Relaxed structures: amorphous SiO2/HfO2 with an oxide layer of 75% Ge and 25% Sn

Each slab has the added oxide between SiO2 below and HfO2 above. Learned potentials melted, quenched and relaxed it. DFT then relaxed only its middle, for up to 12 steps.

A slab (Ge6Hf24O112Si24Sn2), relaxed in r2SCAN:
168
Lattice="10.5 0 0 0 10.5 0 0 0 30" pbc="T T F"
O 2.996 5.014 5.408
O 5.246 6.572 5.749
O 5.366 3.873 5.809
Si 4.455 5.193 6.111
O 7.318 8.254 6.344
O 0.257 4.085 6.373
O 7.016 1.911 6.548
Si 1.819 4.564 6.476
O 10.146 8.079 6.698
Si 5.887 7.631 6.834
O 3.101 0.407 6.929
O 2.465 3.141 6.997
Si 5.922 2.995 7.069
O 1.563 6.036 7.139
O 4.772 8.794 7.087
Si 8.675 8.676 7.181
O 8.685 10.321 7.23
O 2.119 8.527 7.516
Si 8.118 1.306 7.582
Si 0.922 7.451 7.578
Si 3.167 1.871 7.677
O 9.255 2.443 7.693
Si 3.418 9.474 7.662
O 4.739 2.2 7.825
Si 10.026 3.853 7.826
O 4.248 5.209 7.769
O 6.521 4.073 8.16
O 9.201 5.213 8.226
O 6.17 6.789 8.207
O 8.483 7.932 8.607
Si 5.619 5.339 8.679
O 7.323 1.287 8.996
O 0.644 3.569 8.98
O 2.486 1.594 9.133
Si 9.276 6.598 9.125
O 0.328 7.123 9.072
O 3.622 9.763 9.265
Si 2.712 0.309 10.119
O 5.606 5.142 10.26
O 9.293 1.116 10.504
Si 7.743 1.547 10.5
O 1.217 10.269 10.512
Si 0.891 3.599 10.603
O 8.818 6.409 10.676
O 7.455 3.108 10.879
O 2.284 4.296 11.14
Si 0.15 0.734 11.277
Si 6.13 3.97 11.265
O 10.195 4.409 11.301
O 6.864 0.556 11.414
O 0.92 2.159 11.355
O 4.907 2.907 11.371
O 3.488 0.685 11.498
Si 9.735 5.834 11.901
O 0.446 6.869 12.201
Si 4.188 1.852 12.363
O 6.408 4.738 12.64
O 10.194 0.042 12.667
Si 2.714 4.256 12.715
Si 6.624 0.391 12.995
O 3.909 5.296 13.063
O 3.175 8.165 13.052
O 3.088 2.737 13.191
O 8.912 5.565 13.289
O 6.345 9.335 13.29
O 5.273 1.219 13.383
O 7.916 1.013 13.748
O 1.477 4.726 13.689
Sn 1.633 6.941 13.747
Si 5.409 5.307 13.778
Si 9.499 0.686 13.997
O 5.78 6.811 14.204
O 10.369 1.994 14.284
Ge 3.074 9.33 14.351
O 1.349 8.838 14.559
Ge 5.94 8.443 14.73
O 2.775 0.429 14.943
O 5.518 4.266 14.995
Ge 9.232 5.646 14.989
O 10.323 7.01 15.191
Hf 1.008 3.165 15.328
O 9.459 10.168 15.255
O 2.524 6.677 15.502
O 4.442 8.993 15.464
O 9.968 4.306 15.797
O 7.769 6.053 15.833
O 7.249 8.831 15.814
O 2.909 4.001 15.873
Sn 0.094 8.809 16.089
Si 2.7 5.495 16.548
Hf 4.84 3.621 16.721
O 4.448 1.745 16.792
O 1.41 1.983 16.841
Hf 2.835 0.65 16.948
Ge 7.818 9.952 17.064
O 8.34 1.179 17.203
O 4.159 5.612 17.225
O 1.42 5.269 17.52
Ge 7.386 5.972 17.504
O 1.317 9.531 17.48
O 9.205 8.914 17.64
O 6.504 4.471 17.858
O 6.191 7.083 18.161
O 6.52 9.972 18.185
O 8.749 6.225 18.603
O 3.738 10.268 18.674
Ge 8.816 1.736 18.808
O 4.144 3.736 18.876
O 9.426 3.46 19.029
Hf 0.164 5.267 19.034
Hf 4.995 5.558 19.18
O 3.778 7.249 19.159
Hf 5.254 8.814 19.155
O 0.7 7.188 19.345
Hf 0.122 9.26 19.321
O 9.923 0.603 19.482
O 1.92 1.848 19.994
O 7.524 2.08 19.96
O 1.641 5.056 20.36
O 6.727 5.408 20.409
Hf 3.065 0.258 20.511
Hf 3.005 3.406 20.48
Hf 8.104 7.166 20.533
O 6.649 8.349 20.463
O 1.701 9.163 20.539
Hf 7.955 3.901 20.559
Hf 2.417 7.122 20.558
O 9.454 8.602 20.85
O 9.416 5.322 20.953
O 4.072 5.392 20.986
O 4.243 9.048 20.983
O 4.262 1.862 21.054
O 3.008 0.115 22.621
O 8.259 0.115 22.61
O 3.01 3.593 22.619
O 8.26 3.592 22.611
O 3.022 7.103 22.616
O 8.273 7.103 22.606
O 0.29 0.105 22.817
O 5.537 0.105 22.816
O 0.29 3.598 22.817
O 5.539 3.598 22.815
O 0.3 7.102 22.807
O 5.548 7.102 22.804
Hf 4.421 1.852 23.107
Hf 9.673 1.851 23.1
Hf 9.686 5.35 23.093
Hf 4.434 5.351 23.098
Hf 4.433 8.853 23.1
Hf 9.686 8.852 23.092
Hf 1.763 0.103 24.207
Hf 7.016 0.104 24.199
Hf 1.765 3.598 24.206
Hf 7.016 3.598 24.199
Hf 1.771 7.1 24.2
Hf 7.023 7.101 24.192
O 0.616 1.851 24.63
O 3.059 1.854 24.588
O 5.868 1.853 24.628
O 8.31 1.853 24.579
O 0.626 5.354 24.624
O 3.067 5.351 24.57
O 5.878 5.356 24.62
O 8.318 5.35 24.562
O 0.626 8.848 24.623
O 5.879 8.849 24.622
O 3.067 8.854 24.572
O 8.318 8.855 24.561

A slab (Ge6Hf24O112Si24Sn2), relaxed in r2SCAN:
168
Lattice="10.5 0 0 0 10.5 0 0 0 29" pbc="T T F"
O 10.183 8.895 5.039
O 0.717 1.18 5.262
O 9.416 6.224 5.31
O 10.373 3.712 5.388
O 7.665 4.291 5.66
Si 0.645 10.102 5.734
O 4.187 0.811 5.757
O 5.076 3.48 5.802
Si 9.2 7.764 5.805
O 2.51 2.918 5.939
O 7.568 8.087 5.859
O 2.205 9.547 5.89
Si 9.216 4.729 5.964
Si 0.905 2.618 6.065
O 4.89 8.663 6.212
Si 3.995 2.358 6.331
Si 6.223 4.49 6.407
O 5.842 6.102 6.369
Si 3.746 9.859 6.43
Si 6.169 7.696 6.668
O 10.27 10.38 7.067
O 9.73 7.758 7.34
O 9.373 4.705 7.594
O 0.59 2.769 7.685
O 6.368 3.982 7.935
O 4.166 2.169 7.951
Si 9.988 9.17 8.081
O 3.679 10.112 8.05
O 6.127 0.39 8.232
O 6.428 7.874 8.291
Si 10.389 3.931 8.607
Si 4.596 0.791 8.713
O 0.977 9.071 8.701
O 8.571 9.499 8.758
Si 7.429 0.056 9.121
O 8.246 1.439 9.054
O 0.958 5.011 9.229
Si 6.246 4.311 9.492
O 7.104 5.649 9.581
Si 6.834 7.212 9.748
O 9.608 3.432 9.899
O 4.742 4.577 10.032
O 4.491 1.114 10.283
Si 8.412 2.453 10.275
Si 1.042 8.966 10.346
O 6.981 3.207 10.446
O 5.434 7.504 10.505
O 6.892 9.982 10.539
O 1.304 7.385 10.601
Si 1.13 5.768 10.663
O 8.146 7.436 10.771
O 10.217 9.715 11.018
O 2.225 9.797 11.022
O 2.456 5.08 11.366
O 8.893 1.606 11.54
Si 4.042 4.667 11.503
O 10.206 5.659 11.46
Si 4.59 1.532 11.861
Si 8.92 6.543 11.935
Si 9.545 0.239 12.122
O 4.29 3.135 12.092
Si 5.011 7.503 12.058
Si 6.761 9.969 12.159
O 4.764 5.891 12.379
O 3.675 8.291 12.419
O 5.984 0.883 12.452
Si 2.852 9.682 12.517
O 3.521 0.644 12.677
O 6.14 8.544 12.699
O 7.939 5.534 12.76
O 8.243 10.016 12.81
O 9.521 7.639 13
O 0.006 0.688 13.304
O 1.985 9.495 13.846
O 6.536 3.411 14.327
Sn 7.658 4.987 14.639
Ge 9.033 8.046 14.605
Hf 0.736 10.446 14.982
O 3.796 2.312 15.056
O 7.563 8.837 15.226
Ge 5.451 2.724 15.475
O 6.18 5.987 15.506
O 8.699 6.551 15.484
O 10.275 8.856 15.455
O 0.96 2.147 15.713
O 6.005 1.102 15.765
O 9.146 0.934 15.973
O 8.857 3.936 16.119
Ge 9.849 2.493 16.355
Sn 7.407 10.483 16.482
Hf 2.797 1.805 16.645
Hf 6.934 7.288 16.699
O 1.985 10.427 16.676
O 4.931 3.583 16.97
O 5.861 9.079 17.038
O 8.182 9.198 17.838
O 10.101 2.84 18.073
O 8.146 6.372 18.141
O 2.445 3.03 18.152
O 5.668 6.382 18.21
O 3.689 0.759 18.335
O 6.8 0.908 18.393
Ge 5.229 4.586 18.426
O 0.187 8.385 18.505
O 3.62 8.609 18.523
O 0.018 0.304 18.595
Hf 8.908 4.516 18.607
O 0.419 5.319 18.614
O 6.966 3.946 18.703
O 3.478 5.328 18.686
Hf 1.839 9.611 18.686
Hf 5.235 9.869 18.736
Ge 1.918 4.458 19.148
Ge 9.289 9.522 19.124
O 4.94 3.196 19.707
Hf 6.828 2.15 19.921
Hf 7.098 6.886 19.946
Hf 3.777 7.064 19.906
Hf 10.418 1.804 19.953
Hf 3.402 1.91 20.002
Hf 0.192 6.977 19.978
O 5.665 8.355 20.02
O 8.755 2.942 20.119
O 1.928 8.117 20.192
O 8.864 8.153 20.231
O 1.89 0.441 20.33
O 8.874 0.334 20.402
O 5.239 0.689 20.448
O 1.621 3.098 20.357
O 8.875 5.606 20.411
O 1.928 5.709 20.501
O 5.411 5.743 20.514
O 0.098 1.618 22.089
O 3.593 1.616 22.087
O 7.092 1.614 22.088
O 0.103 6.868 22.087
O 3.591 6.866 22.086
O 7.096 6.862 22.084
O 0.093 4.339 22.281
O 3.589 4.338 22.284
O 7.092 4.336 22.281
O 0.095 9.589 22.286
O 3.594 9.589 22.287
O 7.093 9.586 22.281
Hf 1.844 0.204 22.574
Hf 5.342 0.202 22.572
Hf 8.842 0.201 22.573
Hf 1.842 5.455 22.57
Hf 5.34 5.45 22.566
Hf 8.841 5.451 22.568
Hf 0.092 2.868 23.673
Hf 3.589 2.866 23.673
Hf 7.089 2.864 23.672
Hf 0.096 8.117 23.675
Hf 3.593 8.114 23.673
Hf 7.093 8.112 23.671
O 1.843 1.574 24.046
O 5.341 1.569 24.046
O 8.838 1.569 24.044
O 1.843 6.822 24.046
O 5.344 6.817 24.039
O 8.843 6.819 24.04
O 1.838 4.016 24.099
O 5.341 4.01 24.094
O 8.841 4.012 24.095
O 1.845 9.264 24.103
O 5.345 9.259 24.098
O 8.841 9.261 24.098

A slab (Ge6Hf24O112Si24Sn2), relaxed in r2SCAN:
168
Lattice="10.5 0 0 0 10.5 0 0 0 29" pbc="T T F"
O 1.71 0.561 5.135
O 2.025 3.406 5.263
O 2.77 6.049 5.525
O 9.518 6.581 5.515
O 8.828 3.955 5.574
O 4.935 7.755 5.638
O 2.35 8.626 5.643
O 10.242 9.147 5.609
Si 1.447 2 5.856
O 10.325 1.927 5.979
Si 1.227 9.735 5.978
O 7.623 1.511 6.084
Si 3.375 7.465 6.093
Si 2.111 4.739 6.239
O 7.717 8.217 6.189
Si 9.323 7.994 6.297
Si 8.882 2.516 6.351
Si 9.522 5.212 6.357
Si 6.15 8.318 6.609
O 0.576 4.932 6.737
O 5.924 9.937 6.702
Si 6.875 0.625 7.25
O 2.175 1.933 7.313
O 3.033 4.495 7.534
O 1.116 10.161 7.568
O 8.635 5.38 7.725
O 3.365 7.484 7.719
O 9.944 7.774 7.803
O 8.842 2.826 7.949
O 5.944 7.46 7.989
O 8.086 10.448 8.095
O 5.98 1.523 8.242
Si 1.67 0.915 8.466
Si 8.258 4.146 8.7
Si 4.543 7.228 8.808
O 6.67 3.954 8.924
O 0.179 1.286 9.07
Si 3.391 4.44 9.115
Si 9.254 0.449 9.217
Si 5.796 2.658 9.376
O 4.271 3.123 9.393
Si 10.139 8.057 9.376
O 4.275 5.771 9.455
O 2.725 0.601 9.589
O 9.658 9.52 9.82
O 1.188 7.961 9.93
O 4.54 8.383 9.921
O 2.129 4.239 10.127
O 8.97 4.26 10.129
O 8.502 1.299 10.334
O 9.247 7.066 10.309
O 6.159 2.132 10.871
Si 2.615 0.564 11.209
Si 1.489 8.34 11.499
Si 4.339 8.796 11.461
Si 7.544 1.637 11.569
Si 1.872 3.621 11.631
O 4.035 10.391 11.605
O 2.353 2.051 11.744
Si 9.242 4.092 11.709
O 1.474 9.986 11.707
O 0.282 3.671 11.932
Si 9.297 7.102 11.938
O 3.012 7.952 11.948
O 5.721 8.54 12.234
O 8.259 2.919 12.315
O 0.314 7.602 12.348
O 7.32 0.259 12.412
O 8.987 5.564 12.416
O 8.27 8.205 12.546
O 2.675 4.497 12.707
Si 7.051 9.225 12.88
O 5.498 4.697 13.433
O 0.556 0.814 14.106
O 3.517 10.441 14.311
Sn 3.713 4.414 14.363
O 6.719 9.285 14.486
O 6.021 1.949 14.565
Ge 1.806 10.214 14.68
Ge 6.571 4.953 14.794
O 1.622 8.506 14.832
Ge 4.416 1.303 14.95
O 3.251 2.571 14.943
O 7.12 6.614 14.949
O 4.405 7.421 15.029
O 8.005 4.179 15.418
Ge 6.041 7.915 15.37
O 8.475 1.177 15.482
O 2.301 5.29 15.575
Sn 10.368 1.501 15.866
O 5.177 4.652 15.927
Hf 2.676 7.293 15.995
Ge 6.88 1.466 16.106
O 1.483 0.242 16.376
O 5.212 0.623 16.43
O 0.014 3.241 16.812
O 6.088 8.311 17.066
O 6.753 2.82 17.347
Hf 8.51 4.301 17.354
O 1.307 6.91 17.475
O 3.256 8.69 17.545
Hf 1.611 4.784 17.608
O 3.306 3.478 17.728
O 3.603 5.997 17.714
O 7.246 0.39 17.758
O 10.031 0.79 17.855
O 6.972 5.513 17.899
Hf 5.054 4.572 17.98
O 10.085 5.356 17.983
Hf 5.073 9.776 18.119
O 3.357 0.538 18.3
O 10.111 8.873 18.271
Hf 1.582 9.883 18.285
Ge 8.72 10.001 18.467
O 8.578 3.159 19.135
O 7.702 8.758 19.124
O 1.411 3.26 19.23
Hf 0 7.001 19.218
Hf 6.835 1.908 19.315
Hf 3.231 2.202 19.316
Hf 6.813 7.051 19.332
Hf 3.308 7.233 19.31
Hf 10.306 2.146 19.405
O 5.152 3.074 19.434
O 5.014 8.315 19.512
O 1.672 5.807 19.743
O 1.685 8.425 19.668
O 5.424 0.511 19.765
O 1.419 0.742 19.804
O 5.088 5.792 19.77
O 8.641 0.653 19.876
O 8.639 6.249 19.865
O 10.363 7.065 21.448
O 3.364 1.815 21.457
O 6.864 1.822 21.463
O 10.358 1.819 21.451
O 3.373 7.064 21.453
O 6.879 7.07 21.457
O 10.368 4.537 21.649
O 3.371 9.788 21.645
O 10.366 9.791 21.642
O 3.369 4.536 21.653
O 6.868 4.543 21.66
O 6.869 9.792 21.652
Hf 1.617 0.404 21.93
Hf 5.119 0.407 21.943
Hf 8.617 0.411 21.937
Hf 1.618 5.65 21.935
Hf 5.119 5.655 21.942
Hf 8.621 5.658 21.939
Hf 3.365 3.065 23.045
Hf 6.866 3.072 23.049
Hf 10.364 3.066 23.041
Hf 3.37 8.318 23.035
Hf 6.874 8.32 23.041
Hf 10.369 8.319 23.031
O 1.609 1.77 23.406
O 5.112 1.773 23.419
O 8.617 1.777 23.415
O 1.619 7.022 23.401
O 5.124 7.023 23.412
O 8.629 7.026 23.414
O 1.616 4.213 23.469
O 5.113 4.216 23.473
O 8.618 4.221 23.47
O 1.62 9.464 23.456
O 5.119 9.464 23.465
O 8.622 9.47 23.463

A slab (Ge6Hf24O112Si24Sn2), relaxed in r2SCAN:
168
Lattice="10.5 0 0 0 10.5 0 0 0 29" pbc="T T F"
O 8.546 9.016 5.054
O 9.991 1.163 5.251
O 8.214 6.169 5.284
O 1.482 3.083 5.679
O 9.409 3.753 5.697
Si 7.879 7.685 5.818
Si 9.007 10.452 5.806
O 6.736 4.058 5.88
O 7.59 0.715 6.022
Si 10.462 2.546 6.04
O 2.165 5.665 5.963
O 6.249 7.796 5.973
Si 8.198 4.75 6.127
O 4.088 3.887 6.3
O 3.49 7.952 6.266
Si 2.477 4.132 6.448
O 5.176 10.099 6.489
Si 4.969 8.501 6.711
Si 5.566 3.624 6.928
Si 2.273 7.023 6.861
O 0.841 7.789 6.91
Si 6.334 0.602 7.041
O 9.816 9.944 7.131
O 5.664 2.043 7.241
O 8.616 7.689 7.255
O 10.492 2.224 7.623
Si 10.016 8.405 7.632
O 8.33 4.993 7.744
O 2.137 4.033 8.032
O 5.89 4.426 8.327
O 4.992 8.235 8.3
O 6.987 0.029 8.406
O 2.608 6.528 8.386
Si 7.31 4.896 9.008
Si 0.141 1.607 9.09
O 0.115 8.335 9.148
O 1.663 1.106 9.228
Si 2.159 5.17 9.181
O 9.588 0.418 9.344
O 6.981 6.384 9.585
O 3.738 10.229 9.627
Si 8.083 10.387 9.556
O 8.125 8.795 9.761
Si 4.631 8.884 9.769
O 0.685 4.995 9.858
O 10.36 2.634 10.293
O 7.593 3.955 10.308
Si 2.627 0.598 10.414
O 3.171 5.246 10.463
Si 7.894 7.362 10.47
O 9.328 6.624 10.559
Si 0.053 7.675 10.618
O 3.854 7.761 10.573
O 7.579 0.813 10.746
O 5.774 9.317 10.847
Si 0.228 3.993 11.077
O 1.435 7.117 11.19
O 3.227 1.803 11.328
Si 2.982 6.652 11.284
O 1.777 10.162 11.434
O 10.005 8.697 11.759
Si 7.881 3.894 11.942
O 9.447 4.338 12.007
O 7.352 7.632 11.959
O 1.476 3.883 12.095
Si 8.053 0.91 12.276
Si 6.409 8.905 12.297
Ge 0.342 10.048 12.39
O 9.689 0.854 12.458
O 7.645 2.422 12.64
Ge 2.663 2.764 12.696
O 3.382 6.591 12.83
O 6.884 4.761 12.874
O 7.243 10.158 12.951
O 5.354 8.36 13.35
O 4.049 3.509 13.409
O 1.762 1.914 13.938
Si 4.242 7.373 13.982
O 0.78 9.846 14.047
Hf 5.546 4.373 14.298
O 4.866 6.135 14.815
O 3.363 8.442 14.795
O 9.572 3.226 14.963
O 9.11 0.62 15.078
Hf 0.367 1.495 15.236
Sn 1.556 8.627 15.417
O 9.339 8.375 15.756
O 5.937 3.234 15.878
O 1.426 6.867 16.178
Ge 8.679 10.011 16.298
O 7.123 6.159 16.41
O 1.249 10.332 16.421
Ge 9.449 3.929 16.506
O 7.007 9.73 16.503
Ge 8.62 7.013 16.6
O 9.826 5.675 16.853
O 0.397 2.891 16.997
O 9.551 0.17 17.76
O 4.843 1.092 17.848
Hf 6.052 2.847 17.788
O 8.17 3.854 17.762
O 5.253 4.776 18.098
O 7.99 7.789 18.109
O 5.253 8.215 18.134
O 2.44 8.317 18.135
O 2.089 4.536 18.24
Hf 1.222 6.543 18.156
O 10.489 8.162 18.218
O 7.329 1.31 18.257
Sn 6.247 6.499 18.302
Hf 6.165 10.086 18.289
O 1.988 1.339 18.389
Hf 1.047 9.905 18.474
Ge 1.259 2.956 18.64
O 10.188 2.861 19.508
Hf 8.801 1.074 19.594
Hf 3.679 1.193 19.621
O 4.787 2.909 19.603
Hf 3.753 4.71 19.642
O 10.123 6.114 19.567
Hf 8.828 4.524 19.7
Hf 9.151 8.123 19.72
Hf 3.765 8.214 19.658
O 4.837 6.446 19.892
O 7.585 9.801 19.943
O 4.816 10.006 19.891
O 7.527 6.158 19.983
O 2.348 6.463 20.001
O 10.15 9.951 20.032
O 2.333 9.914 20.116
O 7.678 2.893 20.19
O 2.329 2.98 20.166
O 3.473 1.125 21.755
O 8.726 1.127 21.764
O 3.472 4.629 21.756
O 8.722 4.63 21.764
O 3.474 8.128 21.755
O 8.725 8.126 21.762
O 0.946 1.132 21.954
O 6.198 1.134 21.954
O 0.944 4.632 21.952
O 6.197 4.633 21.955
O 0.947 8.131 21.953
O 6.198 8.133 21.956
Hf 2.06 2.883 22.239
Hf 7.312 2.883 22.246
Hf 2.061 6.382 22.24
Hf 7.313 6.383 22.248
Hf 2.062 9.882 22.24
Hf 7.314 9.883 22.247
Hf 4.725 1.131 23.34
Hf 9.978 1.131 23.347
Hf 4.725 4.632 23.341
Hf 9.978 4.631 23.346
Hf 4.725 8.132 23.341
Hf 9.977 8.131 23.346
O 3.43 2.88 23.71
O 8.682 2.883 23.719
O 3.432 6.383 23.711
O 8.683 6.383 23.722
O 3.432 9.88 23.713
O 8.684 9.879 23.721
O 0.623 2.883 23.767
O 5.871 2.882 23.768
O 0.625 6.381 23.766
O 5.872 6.382 23.769
O 0.624 9.883 23.766
O 5.872 9.884 23.768

A slab (Ge6Hf24O112Si24Sn2), relaxed in r2SCAN:
168
Lattice="10.5 0 0 0 10.5 0 0 0 29" pbc="T T F"
O 1.194 2.421 5.044
O 9.444 0.815 5.404
O 1.853 4.984 5.427
O 3.773 2.955 5.47
O 1.628 7.661 5.522
O 3.962 6.274 5.748
O 5.391 8.342 5.678
O 7.312 9.922 5.703
O 5.031 0.62 5.818
Si 2.246 3.444 5.762
O 1.341 10.381 5.823
Si 0.433 1.247 5.866
O 9.752 8.802 5.993
Si 2.404 6.354 6.117
O 6.418 5.698 6.249
Si 0.856 8.887 6.261
Si 5.823 9.786 6.292
Si 8.786 10.09 6.256
Si 4.861 2.137 6.377
O 6.269 3.005 6.389
Si 5.295 6.881 6.392
Si 6.443 4.4 7.241
O 0.125 1.775 7.37
O 2.088 3.343 7.361
O 2.34 6.485 7.746
O 4.353 1.982 7.928
O 1.108 8.76 7.858
O 5.719 9.681 7.921
O 8.699 10.322 7.871
O 5.27 7.155 7.994
O 5.158 4.375 8.237
Si 0.986 2.712 8.35
O 7.704 4.504 8.272
Si 1.553 7.498 8.76
Si 5.941 8.342 8.849
O 0.121 3.906 8.997
Si 4.587 3.119 9.109
O 0.201 6.67 9.089
O 7.542 8.28 9.093
Si 8.35 9.674 9.292
O 1.669 1.859 9.539
Si 7.951 4.436 9.898
Si 0.186 5.264 9.864
O 7.425 0.282 10.039
O 5.582 2.265 10.076
O 2.273 8.022 10.061
O 3.545 3.782 10.174
O 5.171 8.343 10.235
O 9.605 9.35 10.238
O 8.043 2.874 10.411
O 9.231 5.194 10.534
Si 6.97 1.691 10.616
O 6.767 5.219 10.667
O 1.511 5.254 10.764
Si 1.704 1.24 11.024
O 4.077 6.242 10.985
O 2.63 10.404 11.028
Si 3.077 5.028 11.148
Si 2.28 8.871 11.427
O 0.194 0.856 11.475
Si 4.822 7.673 11.695
Si 10.092 9.866 11.694
O 6.724 1.315 12.241
O 2.277 2.206 12.179
O 0.822 8.888 12.155
Si 6.523 5.32 12.27
O 3.37 8.193 12.402
O 5.611 9.159 12.399
O 5.587 3.978 12.488
O 5.832 6.726 12.619
O 2.872 4.809 12.811
O 8.927 9.921 12.776
Si 5.912 0.027 13.024
O 7.856 5.088 13.19
O 0.07 5.838 13.155
O 4.676 1.08 13.433
Ge 5.689 2.619 13.52
Ge 1.534 5.224 13.885
Ge 9.044 6.048 14.03
Hf 2.623 2.321 14.082
O 8.309 7.603 14.163
O 6.695 10.247 14.48
O 6.941 2.499 14.719
O 1.36 3.685 14.694
Sn 8.645 9.448 14.665
O 4.353 3.163 14.794
O 2.011 0.756 15.094
O 1.982 6.398 15.166
O 9.706 0.44 15.435
O 0.595 8.592 15.629
O 9.562 5.765 15.698
O 5.359 7.864 15.703
O 6.178 5.014 15.756
Ge 0.756 10.337 15.901
Hf 3.223 7.756 16.066
Sn 5.846 3.101 16.234
Hf 5.818 9.843 16.337
O 3.751 9.638 16.508
Ge 5.815 6.412 16.635
O 7.831 9.213 16.599
O 5.038 1.228 16.716
Hf 0.353 6.752 16.777
O 4.104 6.357 17.229
O 1.286 0.003 17.574
O 2.072 7.695 17.7
Hf 3.302 0.805 17.864
O 2.492 2.615 17.894
O 1.299 5.252 17.866
O 6.672 3.051 17.951
O 6.904 6.729 17.961
O 9.926 7.781 18.255
O 6.097 9.512 18.358
Hf 8.153 8.714 18.577
Ge 1.363 3.673 18.692
O 10.311 2.881 18.95
Hf 2.938 6.21 19.177
O 3.102 9.714 19.158
O 4.575 4.936 19.314
Hf 1.043 9.231 19.263
O 9.517 10.103 19.291
O 4.662 1.107 19.473
Hf 6.161 2.474 19.721
Hf 6.124 6.011 19.78
O 4.521 7.476 19.826
Hf 4.903 9.427 19.942
O 2.053 4.444 20.125
O 1.222 0.685 20.192
O 7.545 1.14 20.204
Hf 9.889 1.457 20.172
O 1.828 7.634 20.235
O 7.234 7.863 20.222
O 7.067 4.279 20.292
O 0.576 2.516 21.871
O 5.826 2.514 21.873
O 0.575 6.017 21.87
O 5.825 6.017 21.871
O 0.575 9.518 21.869
O 5.825 9.515 21.87
O 3.104 2.508 22.067
O 8.354 2.51 22.068
O 3.104 6.007 22.067
O 8.354 6.008 22.069
O 3.104 9.508 22.067
O 8.354 9.508 22.066
Hf 1.99 0.759 22.356
Hf 7.241 0.758 22.355
Hf 1.991 4.258 22.355
Hf 7.241 4.26 22.356
Hf 1.991 7.759 22.353
Hf 7.241 7.759 22.355
Hf 4.577 2.508 23.457
Hf 9.828 2.509 23.457
Hf 4.576 6.008 23.456
Hf 9.827 6.009 23.455
Hf 4.577 9.507 23.455
Hf 9.827 9.508 23.456
O 0.622 0.763 23.829
O 5.872 0.76 23.827
O 0.622 4.264 23.825
O 5.872 4.263 23.828
O 0.623 7.764 23.826
O 5.872 7.763 23.828
O 3.432 0.757 23.881
O 8.682 0.758 23.88
O 3.431 4.257 23.882
O 8.682 4.258 23.884
O 3.431 7.757 23.879
O 8.682 7.758 23.881
